Relaxed structures from a DFT study of the aqueous cleavage of the Al-N bond of Al(OH)2(H2O)-NHAl(OH)2(H2O) (a cluster model of AlN) by NH3; 3 further explicit waters

They can include metastable forms and fragments. Learned potentials proposed many of the starting structures.

The reactants' complex (2 Al, 18 H, 2 N and 9 O atoms, singlet), relaxed in B3LYP-D4 in a continuum of water:
31
pbc="F F F"
O -0.753 2.422 -0.352
Al 0.534 1.572 0.505
O 2.019 1.407 -0.432
O 0.956 2.239 2.081
N -0.219 -0.137 0.917
Al -0.081 -1.618 -0.293
O 1.325 -2.5 0.292
O 0.023 -1.054 -1.959
O -1.601 -2.516 -0.267
N -2.067 0.792 -2.169
O -3.766 -0.941 -0.661
O 2.55 0.27 3.242
O 3.359 -0.708 0.724
H -0.585 3.331 -0.634
H 1.934 1.279 -1.387
H 1.413 3.09 2.104
H -1.216 0.006 1.117
H 0.181 -0.436 1.814
H 1.604 -3.283 -0.203
H 0.846 -0.622 -2.227
H -1.672 1.533 -1.539
H -1.759 -3.105 0.483
H -2.837 0.292 -1.677
H -1.298 0.098 -2.322
H -2.396 1.19 -3.051
H -4.029 -0.583 0.201
H -2.998 -1.545 -0.466
H 2.891 -0.131 2.41
H 1.985 1.009 2.917
H 2.69 -1.42 0.576
H 2.965 0.069 0.256

The products' complex (2 Al, 18 H, 2 N and 9 O atoms, singlet), relaxed in B3LYP-D4 in a continuum of water:
31
pbc="F F F"
O -0.203 2.899 0.71
Al 0.448 1.292 0.424
O 2.195 1.133 0.542
O -0.485 0.2 1.421
N 0.159 0.802 -1.425
Al 1.342 -2.716 -0.162
O 0.666 -2.03 -1.627
O 0.288 -2.432 1.212
O 1.827 -4.393 -0.211
N 2.927 -1.614 0.067
O -3.081 0.518 1.893
O -2.68 1.398 -2.08
O -2.905 2.772 0.275
H 0.251 3.655 0.313
H 2.622 1.397 1.368
H -0.227 -0.752 1.393
H -0.812 0.989 -1.731
H 0.775 1.307 -2.07
H 0.338 -0.214 -1.567
H 0.504 -2.856 2.054
H 2.693 -0.611 0.234
H 2.38 -4.692 -0.944
H 3.543 -1.643 -0.753
H 3.496 -1.919 0.864
H -3.105 2.024 0.885
H -3.185 0.697 2.839
H -2.1 0.371 1.758
H -2.814 2.017 -2.813
H -0.099 -2.463 -2.03
H -1.938 2.925 0.424
H -2.821 1.938 -1.26

An intermediate (2 Al, 18 H, 2 N and 9 O atoms, singlet), relaxed in B3LYP-D4 in a continuum of water:
31
pbc="F F F"
O 2.559 0.686 -2.177
Al 1.067 -0.076 -1.642
O -0.255 1.027 -2
O 0.728 -1.657 -2.358
N 1.213 -0.503 0.222
Al -0.184 -0.092 1.513
O -0.227 -1.17 2.921
O -1.32 1.269 1.283
O -1.414 -1.319 0.581
N 1.06 1.287 2.423
O -0.266 3.217 -0.218
O -0.367 -3.428 -0.686
O -2.555 -0.205 -1.549
H 3.387 0.215 -2.018
H -0.259 1.873 -1.505
H 0.504 -1.714 -3.296
H 0.078 -2.843 -1.363
H 2.112 -0.137 0.549
H 0.306 -0.928 3.688
H -2.165 1.077 0.855
H -1.031 -2.17 0.228
H -1.913 -0.923 -0.191
H 1.311 2.055 1.792
H 0.599 1.723 3.227
H 1.941 0.899 2.773
H 1.331 -1.523 0.259
H -0.915 3.926 -0.338
H 0.353 -3.901 -0.242
H -0.7 2.558 0.393
H -1.733 0.329 -1.769
H -3.246 0.445 -1.353

A reactant or product on its own (9 H, 1 N and 3 O atoms, singlet), relaxed in B3LYP-D4 in a continuum of water:
13
pbc="F F F"
N -1.464 0.492 -1.134
O -0.366 -2.191 1.058
O 1.67 -0.355 1.45
O 0.93 1.548 -0.344
H -1.316 -0.426 -1.561
H -1.979 1.053 -1.817
H -2.093 0.346 -0.34
H -0.532 -2.197 0.103
H 0.377 -1.551 1.175
H 2.536 -0.693 1.173
H 1.458 0.37 0.805
H 0.751 2.404 0.072
H 0.028 1.2 -0.64
